Computed properties of Li4BaTeSI2 (P4mm)

This crystal was built from Li4BaSe2I2 (P4/mmm; itself a randomly generated crystal) by replacing Se by S, then making a 1 + 1 superlattice of S and Te (001) planes (on the ordered crystal's own axes).

Structure relaxed by PBE in the program VASP. Also run on that structure: the hybrid HSE06 (VASP) and LAK (VASP). Relaxed separately: the machine-learned potential SevenNet-0.

Computing times, on virtual CPUs of a shared server
Method | k-points | One run
PBE (VASP) | 6×6×3 | 5.4 min on 1 CPU
LAK (VASP) | 6×6×3 | 6.8 min on 2 CPUs
HSE06 (VASP) | 3×3×2 | 2.6 min on 4 CPUs
SevenNet-0 | n/a | under 1 s on 1 CPU
One run is the wall time to compute the 9-atom cell from scratch, at fixed geometry with those k-points, plus any analysis of its bands, orbitals and charges, which differs between methods.

A machine-learned potential finds that this structure, once disturbed, distorts and gains at least 38 meV per atom. Spin-orbit coupling is left out of the properties listed below, though the crystal holds I and Te. The formation energy's elemental references include the I2 molecule and the S8 molecule. In PBE, the valence edge lies off the points of symmetry and was only roughly located, which at times puts the hole mass 10% or more off.

The crystal is tetragonal, P4mm (No. 99), with a = 4.857 Å, c = 11.920 Å. Its sites are Li 2c (0, 1/2, 0.1396), 2c (0, 1/2, 0.8222); Te 1b (1/2, 1/2, 0.2357); S 1b (1/2, 1/2, 0.7769); I 1a (0, 0, 0.5591), 1a (0, 0, 0.9843); Ba 1b (1/2, 1/2, 0.5203). Ba has 4 I at 3.47, 1 S at 3.06 and 1 Te at 3.39 Å.

At 0 K, SevenNet-0 finds almost no stiffness against one strain.

Property | Method and value
Band gap (eV) | PBE gives 1.38, HSE06 gives 2.27, LAK gives 1.68
Formation energy (eV/atom) | PBE gives −1.304, SevenNet-0 gives −1.335
Volume per atom (Å³) | PBE gives 31.24, SevenNet-0 gives 30.96
Harmonic-mean electron mass (m_e) | PBE gives 0.566, LAK gives 0.561
Harmonic-mean hole mass (m_e) | PBE gives 1.02, LAK gives 1.10

In PBE the gap is nearly direct; the valence edge is mainly Te p and S p; the conduction edge is mainly Ba d.